Relaxed structures: Cmcm BaPd(010) on P6/mmm TaB2(10-11)

2 cells of BaPd(010) on 3 of TaB2(10-11), with [101] along [1-10-1]; the film is strained by +0.3% and −3.2% in the plane and +2.0% along its normal. The learned potential PET-MAD placed the film on the substrate, for up to three pairs of terminations. DFT then relaxed up to 6 Å on each side of the interface, with the rest of the substrate held and the rest of the film rigid, and the same atoms of each slab alone.

The strained slab of Cmcm BaPd(010) alone (8 Ba and 8 Pd atoms), relaxed in r2SCAN+rVV10:
16
Lattice="-4.623 -4.2523 0 4.623 -4.2523 0 0 0 22.4" pbc="T T F"
Ba -2.335 -2.251 6.521
Ba 2.282 -2.253 6.52
Pd -0.038 -4.392 7.492
Pd -0.035 -0.122 7.505
Pd -2.342 -4.376 9.046
Pd 2.272 -4.376 9.046
Ba -0.029 -6.503 9.886
Ba -0.029 -2.252 9.88
Ba -2.342 -4.386 12.509
Ba 2.28 -4.386 12.509
Pd -0.029 -6.506 13.355
Pd -0.029 -2.254 13.355
Pd -2.334 -2.262 14.895
Pd 2.289 -2.262 14.895
Ba -0.021 -4.385 15.88
Ba -0.021 -0.132 15.88
